Relaxed crystal structures

Sr3CaMn2FeO10 (I4mm), relaxed in r2SCAN:
{"group": "I4mm", "cell": {"a": 3.807, "c": 27.16}, "sites": [["Sr", "2a", 0, 0, 0], ["Sr", "2a", 0, 0, 0.134], ["Sr", "2a", 0, 0, 0.2722], ["Ca", "2a", 0, 0, 0.403], ["Mn", "2a", 0, 0, 0.5617], ["Mn", "2a", 0, 0, 0.8445], ["Fe", "2a", 0, 0, 0.7032], ["O", "2a", 0, 0, 0.4922], ["O", "2a", 0, 0, 0.634], ["O", "2a", 0, 0, 0.7727], ["O", "2a", 0, 0, 0.9121], ["O", "4b", 0, 0.5, 0.064], ["O", "4b", 0, 0.5, 0.2034], ["O", "4b", 0, 0.5, 0.3444]]}

CaMn4O8 (Cm), relaxed in r2SCAN:
{"group": "Cm", "cell": {"a": 10.629, "b": 5.765, "c": 4.889, "beta": 109.04}, "sites": [["Ca", "2a", 0.725, 0, 0.666], ["Mn", "2a", 0.2853, 0, 0.3528], ["Mn", "2a", 0.0014, 0, 0.5037], ["Mn", "4b", -0.0001, 0.2591, 0.0072], ["O", "4b", 0.1072, 0.2154, 0.3918], ["O", "4b", 0.8972, 0.2336, 0.6084], ["O", "2a", 0.0991, 0, 0.9071], ["O", "2a", 0.9008, 0, 0.1033], ["O", "2a", 0.6039, 0, 0.9634], ["O", "2a", 0.3953, 0, 0.0731]]}

CaMn3GeO8 (Cm), relaxed in r2SCAN:
{"group": "Cm", "cell": {"a": 10.667, "b": 5.771, "c": 4.915, "beta": 109.38}, "sites": [["Ca", "2a", 0.725, 0, 0.666], ["Mn", "2a", 0.284, 0, 0.3472], ["Ge", "2a", 0.0017, 0, 0.5022], ["Mn", "4b", 0.0002, 0.2602, 0.0058], ["O", "4b", 0.1065, 0.2172, 0.3915], ["O", "4b", 0.8985, 0.2315, 0.6052], ["O", "2a", 0.0996, 0, 0.9062], ["O", "2a", 0.9008, 0, 0.1009], ["O", "2a", 0.6041, 0, 0.9627], ["O", "2a", 0.395, 0, 0.0666]]}

CaMn3TiO8 (Cm), relaxed in r2SCAN:
{"group": "Cm", "cell": {"a": 10.689, "b": 5.79, "c": 4.977, "beta": 109.39}, "sites": [["Ca", "2a", 0.725, 0, 0.666], ["Mn", "2a", 0.2826, 0, 0.3489], ["Ti", "2a", 0.0022, 0, 0.5058], ["Mn", "4b", -0.0003, 0.261, 0.006], ["O", "4b", 0.1095, 0.2205, 0.384], ["O", "4b", 0.8958, 0.2381, 0.6106], ["O", "2a", 0.1018, 0, 0.914], ["O", "2a", 0.8999, 0, 0.0944], ["O", "2a", 0.6009, 0, 0.9529], ["O", "2a", 0.3975, 0, 0.0768]]}

CaMn3GeO8 (Cm), relaxed in r2SCAN+U:
{"group": "Cm", "cell": {"a": 10.71, "b": 5.808, "c": 4.92, "beta": 109.59}, "sites": [["Ca", "2a", 0.725, 0, 0.666], ["Mn", "2a", 0.2829, 0, 0.3465], ["Ge", "2a", 0.0024, 0, 0.504], ["Mn", "4b", 0.0009, 0.2593, 0.0065], ["O", "4b", 0.1068, 0.2168, 0.3954], ["O", "4b", 0.8994, 0.2292, 0.6057], ["O", "2a", 0.101, 0, 0.9094], ["O", "2a", 0.9018, 0, 0.1013], ["O", "2a", 0.6044, 0, 0.9642], ["O", "2a", 0.3961, 0, 0.0673]]}
